Relaxed structures from a DFT study of CC(O)O adsorbed on Ir(211)

They can include metastable forms and reference structures, such as a clean host or a free molecule. Learned potentials proposed many of the starting structures, and made any amorphous part.

A slab (C2Ir72O2), relaxed in rev-vdW-DF2 with the first 36 atoms held:
76
Lattice="10.5678 0 0 -2.1136 10.3543 0 0 0 25" pbc="T T F"
Ir 9.511 0.863 6
Ir 7.397 2.589 6
Ir 5.284 4.314 6
Ir 3.17 6.04 6
Ir 1.057 7.766 6
Ir -1.057 9.492 6
Ir 3.523 0 6.788
Ir 1.409 1.726 6.788
Ir -0.705 3.451 6.788
Ir 7.75 5.177 6.788
Ir 5.636 6.903 6.788
Ir 3.523 8.629 6.788
Ir 5.988 0.863 7.575
Ir 3.875 2.589 7.575
Ir 1.761 4.314 7.575
Ir -0.352 6.04 7.575
Ir 8.102 7.766 7.575
Ir 5.988 9.492 7.575
Ir 0 0 8.363
Ir 8.454 1.726 8.363
Ir 6.341 3.451 8.363
Ir 4.227 5.177 8.363
Ir 2.114 6.903 8.363
Ir 0 8.629 8.363
Ir 2.466 0.863 9.151
Ir 0.352 2.589 9.151
Ir 8.806 4.314 9.151
Ir 6.693 6.04 9.151
Ir 4.579 7.766 9.151
Ir 2.466 9.492 9.151
Ir 7.045 0 9.938
Ir 4.932 1.726 9.938
Ir 2.818 3.451 9.938
Ir 0.705 5.177 9.938
Ir -1.409 6.903 9.938
Ir 7.045 8.629 9.938
Ir 9.499 0.842 10.714
Ir 7.388 2.564 10.704
Ir 5.273 4.301 10.72
Ir 3.149 6.026 10.704
Ir 1.039 7.75 10.714
Ir -1.057 9.491 10.696
Ir 1.391 1.704 11.456
Ir 9.845 3.425 11.451
Ir 7.724 5.157 11.466
Ir 5.622 6.873 11.465
Ir 3.5 8.605 11.451
Ir 1.391 10.332 11.456
Ir 3.865 2.577 12.243
Ir 8.125 7.793 12.237
Ir 5.977 0.898 12.278
Ir 1.799 4.31 12.278
Ir -0.349 6.048 12.253
Ir 5.996 9.496 12.253
Ir 10.561 0 13.146
Ir 8.452 1.733 13.129
Ir 2.122 6.902 13.129
Ir 0.001 8.621 13.146
Ir 6.355 3.42 13.229
Ir 4.194 5.184 13.229
Ir 2.423 0.81 13.774
Ir 0.341 2.572 13.773
Ir 8.845 4.29 13.783
Ir 4.548 7.798 13.783
Ir 2.452 9.476 13.772
Ir 6.706 6.055 13.878
Ir 0.645 5.11 14.499
Ir 9.118 6.825 14.494
Ir 6.978 8.573 14.494
Ir 4.878 10.282 14.499
Ir 4.883 1.586 14.551
Ir 2.692 3.376 14.552
C 5.548 4.637 14.65
O 4.28 3.084 15.957
C 5.174 4.17 16.006
O 5.549 4.616 17.054

A slab (C2Ir72O2), relaxed in rev-vdW-DF2 with the first 36 atoms held:
76
Lattice="10.5678 0 0 -2.1136 10.3543 0 0 0 25" pbc="T T F"
Ir 9.511 0.863 6
Ir 7.397 2.589 6
Ir 5.284 4.314 6
Ir 3.17 6.04 6
Ir 1.057 7.766 6
Ir -1.057 9.492 6
Ir 3.523 0 6.788
Ir 1.409 1.726 6.788
Ir -0.705 3.451 6.788
Ir 7.75 5.177 6.788
Ir 5.636 6.903 6.788
Ir 3.523 8.629 6.788
Ir 5.988 0.863 7.575
Ir 3.875 2.589 7.575
Ir 1.761 4.314 7.575
Ir -0.352 6.04 7.575
Ir 8.102 7.766 7.575
Ir 5.988 9.492 7.575
Ir 0 0 8.363
Ir 8.454 1.726 8.363
Ir 6.341 3.451 8.363
Ir 4.227 5.177 8.363
Ir 2.114 6.903 8.363
Ir 0 8.629 8.363
Ir 2.466 0.863 9.151
Ir 0.352 2.589 9.151
Ir 8.806 4.314 9.151
Ir 6.693 6.04 9.151
Ir 4.579 7.766 9.151
Ir 2.466 9.492 9.151
Ir 7.045 0 9.938
Ir 4.932 1.726 9.938
Ir 2.818 3.451 9.938
Ir 0.705 5.177 9.938
Ir -1.409 6.903 9.938
Ir 7.045 8.629 9.938
Ir 9.504 0.84 10.707
Ir 7.392 2.565 10.71
Ir 5.262 4.304 10.71
Ir 3.15 6.028 10.707
Ir 1.049 7.754 10.714
Ir -1.066 9.481 10.714
Ir 1.39 1.703 11.462
Ir 9.833 3.429 11.466
Ir 7.735 5.159 11.452
Ir 5.62 6.868 11.466
Ir 3.504 8.606 11.462
Ir 1.388 10.328 11.453
Ir 1.764 4.324 12.248
Ir 5.997 9.496 12.248
Ir 5.983 0.872 12.27
Ir 3.885 2.585 12.27
Ir -0.36 6.057 12.251
Ir 8.12 7.762 12.251
Ir 8.481 1.687 13.118
Ir 6.31 3.415 13.079
Ir 4.183 5.196 13.119
Ir 2.107 6.911 13.15
Ir 0.002 8.632 13.158
Ir -2.104 10.35 13.15
Ir 2.482 0.858 13.788
Ir 0.333 2.572 13.78
Ir 4.567 7.744 13.78
Ir 2.458 9.507 13.788
Ir 8.822 4.28 13.89
Ir 6.656 6.049 13.89
Ir 2.729 3.405 14.496
Ir 0.652 5.107 14.495
Ir 9.14 6.88 14.516
Ir 6.987 8.564 14.495
Ir 4.904 10.258 14.496
Ir 4.916 1.706 14.57
C 6.996 4.255 14.778
O 5.723 2.697 16.118
C 6.572 3.737 16.127
O 6.975 4.232 17.158

A slab (C2Ir72O2), relaxed in rev-vdW-DF2 with the first 36 atoms held:
76
Lattice="10.5678 0 0 -2.1136 10.3543 0 0 0 25" pbc="T T F"
Ir 9.511 0.863 6
Ir 7.397 2.589 6
Ir 5.284 4.314 6
Ir 3.17 6.04 6
Ir 1.057 7.766 6
Ir -1.057 9.492 6
Ir 3.523 0 6.788
Ir 1.409 1.726 6.788
Ir -0.705 3.451 6.788
Ir 7.75 5.177 6.788
Ir 5.636 6.903 6.788
Ir 3.523 8.629 6.788
Ir 5.988 0.863 7.575
Ir 3.875 2.589 7.575
Ir 1.761 4.314 7.575
Ir -0.352 6.04 7.575
Ir 8.102 7.766 7.575
Ir 5.988 9.492 7.575
Ir 0 0 8.363
Ir 8.454 1.726 8.363
Ir 6.341 3.451 8.363
Ir 4.227 5.177 8.363
Ir 2.114 6.903 8.363
Ir 0 8.629 8.363
Ir 2.466 0.863 9.151
Ir 0.352 2.589 9.151
Ir 8.806 4.314 9.151
Ir 6.693 6.04 9.151
Ir 4.579 7.766 9.151
Ir 2.466 9.492 9.151
Ir 7.045 0 9.938
Ir 4.932 1.726 9.938
Ir 2.818 3.451 9.938
Ir 0.705 5.177 9.938
Ir -1.409 6.903 9.938
Ir 7.045 8.629 9.938
Ir 9.503 0.841 10.714
Ir 7.394 2.558 10.691
Ir 5.268 4.295 10.709
Ir 3.141 6.03 10.691
Ir 1.037 7.753 10.714
Ir -1.06 9.487 10.705
Ir 1.394 1.703 11.457
Ir 9.848 3.429 11.455
Ir 7.719 5.151 11.471
Ir 5.617 6.867 11.471
Ir 3.503 8.609 11.455
Ir 1.39 10.336 11.457
Ir 5.987 0.888 12.268
Ir 3.866 2.578 12.263
Ir 1.786 4.318 12.268
Ir -0.35 6.053 12.254
Ir 8.114 7.781 12.251
Ir 6 9.496 12.254
Ir 0.005 0.004 13.142
Ir 8.461 1.736 13.125
Ir 2.122 6.912 13.125
Ir 0.003 8.634 13.142
Ir 6.367 3.424 13.162
Ir 4.195 5.197 13.161
Ir 2.466 0.863 13.796
Ir 0.348 2.583 13.776
Ir 8.838 4.293 13.784
Ir 4.553 7.792 13.784
Ir 2.461 9.486 13.776
Ir 6.684 6.029 13.925
Ir 0.628 5.137 14.498
Ir 9.105 6.824 14.497
Ir 6.979 8.56 14.497
Ir 4.907 10.272 14.498
Ir 4.929 1.593 14.577
Ir 2.689 3.423 14.577
C 5.482 4.556 14.61
C 4.866 3.803 15.746
O 5.468 2.744 16.22
O 3.709 4.181 16.22

A slab (C2Ir72O2), relaxed in rev-vdW-DF2 with the first 36 atoms held:
76
Lattice="10.5678 0 0 -2.1136 10.3543 0 0 0 25" pbc="T T F"
Ir 9.511 0.863 6
Ir 7.397 2.589 6
Ir 5.284 4.314 6
Ir 3.17 6.04 6
Ir 1.057 7.766 6
Ir -1.057 9.492 6
Ir 3.523 0 6.788
Ir 1.409 1.726 6.788
Ir -0.705 3.451 6.788
Ir 7.75 5.177 6.788
Ir 5.636 6.903 6.788
Ir 3.523 8.629 6.788
Ir 5.988 0.863 7.575
Ir 3.875 2.589 7.575
Ir 1.761 4.314 7.575
Ir -0.352 6.04 7.575
Ir 8.102 7.766 7.575
Ir 5.988 9.492 7.575
Ir 0 0 8.363
Ir 8.454 1.726 8.363
Ir 6.341 3.451 8.363
Ir 4.227 5.177 8.363
Ir 2.114 6.903 8.363
Ir 0 8.629 8.363
Ir 2.466 0.863 9.151
Ir 0.352 2.589 9.151
Ir 8.806 4.314 9.151
Ir 6.693 6.04 9.151
Ir 4.579 7.766 9.151
Ir 2.466 9.492 9.151
Ir 7.045 0 9.938
Ir 4.932 1.726 9.938
Ir 2.818 3.451 9.938
Ir 0.705 5.177 9.938
Ir -1.409 6.903 9.938
Ir 7.045 8.629 9.938
Ir 9.5 0.849 10.707
Ir 7.385 2.575 10.71
Ir 5.268 4.298 10.716
Ir 3.158 6.024 10.711
Ir 1.044 7.746 10.716
Ir -1.067 9.476 10.71
Ir 7.729 5.157 11.448
Ir 1.394 10.33 11.448
Ir 1.376 1.699 11.486
Ir 9.844 3.413 11.486
Ir 5.613 6.872 11.461
Ir 3.497 8.6 11.461
Ir 5.976 9.476 12.211
Ir 5.994 0.862 12.252
Ir 3.883 2.593 12.253
Ir 1.755 4.306 12.261
Ir -0.349 6.049 12.253
Ir 8.101 7.771 12.252
Ir 6.352 3.439 13.13
Ir 4.23 5.182 13.143
Ir 2.118 6.907 13.143
Ir -0.014 8.637 13.13
Ir 0.001 0.016 13.175
Ir 8.47 1.73 13.175
Ir 2.498 0.846 13.783
Ir 8.784 4.343 13.783
Ir 6.678 6.007 13.774
Ir 4.567 7.75 13.779
Ir 2.437 9.47 13.774
Ir 0.375 2.615 13.858
Ir 4.894 1.644 14.496
Ir 2.821 3.399 14.502
Ir 0.653 5.169 14.502
Ir 9.087 6.849 14.496
Ir 6.999 8.589 14.508
Ir 4.903 10.301 14.508
C 9.104 0.364 14.741
O -0.088 2.049 15.782
C 9.649 1.037 15.982
O 9.327 0.65 17.092

A slab (C2Ir72O2), relaxed in rev-vdW-DF2 with the first 36 atoms held:
76
Lattice="10.5678 0 0 -2.1136 10.3543 0 0 0 25" pbc="T T F"
Ir 9.511 0.863 6
Ir 7.397 2.589 6
Ir 5.284 4.314 6
Ir 3.17 6.04 6
Ir 1.057 7.766 6
Ir -1.057 9.492 6
Ir 3.523 0 6.788
Ir 1.409 1.726 6.788
Ir -0.705 3.451 6.788
Ir 7.75 5.177 6.788
Ir 5.636 6.903 6.788
Ir 3.523 8.629 6.788
Ir 5.988 0.863 7.575
Ir 3.875 2.589 7.575
Ir 1.761 4.314 7.575
Ir -0.352 6.04 7.575
Ir 8.102 7.766 7.575
Ir 5.988 9.492 7.575
Ir 0 0 8.363
Ir 8.454 1.726 8.363
Ir 6.341 3.451 8.363
Ir 4.227 5.177 8.363
Ir 2.114 6.903 8.363
Ir 0 8.629 8.363
Ir 2.466 0.863 9.151
Ir 0.352 2.589 9.151
Ir 8.806 4.314 9.151
Ir 6.693 6.04 9.151
Ir 4.579 7.766 9.151
Ir 2.466 9.492 9.151
Ir 7.045 0 9.938
Ir 4.932 1.726 9.938
Ir 2.818 3.451 9.938
Ir 0.705 5.177 9.938
Ir -1.409 6.903 9.938
Ir 7.045 8.629 9.938
Ir 9.495 0.843 10.715
Ir 7.381 2.569 10.717
Ir 5.272 4.298 10.718
Ir 3.155 6.021 10.717
Ir 1.042 7.752 10.713
Ir -1.067 9.476 10.717
Ir 9.84 3.427 11.448
Ir 3.505 8.605 11.446
Ir 1.387 1.697 11.458
Ir 7.732 5.162 11.47
Ir 5.624 6.884 11.471
Ir 1.39 10.335 11.451
Ir -0.36 6.043 12.242
Ir 5.999 0.868 12.26
Ir 3.874 2.594 12.252
Ir 1.772 4.32 12.254
Ir 8.105 7.783 12.267
Ir 6.005 9.477 12.282
Ir 8.463 1.721 13.133
Ir 2.112 6.906 13.135
Ir -0.007 8.629 13.143
Ir -2.11 10.35 13.142
Ir 6.346 3.452 13.16
Ir 4.229 5.183 13.157
Ir 2.457 0.856 13.778
Ir 0.352 2.583 13.777
Ir 8.819 4.255 13.763
Ir 6.632 5.966 13.842
Ir 4.521 7.769 13.763
Ir 2.442 9.482 13.77
Ir 4.871 1.659 14.499
Ir 2.762 3.383 14.5
Ir 0.652 5.11 14.499
Ir 4.831 10.317 14.501
Ir -1.338 6.821 14.554
Ir 6.981 8.722 14.606
C 7.463 6.877 15.421
O 6.737 8.579 16.655
C 7.053 7.285 16.829
O 7.022 6.644 17.844
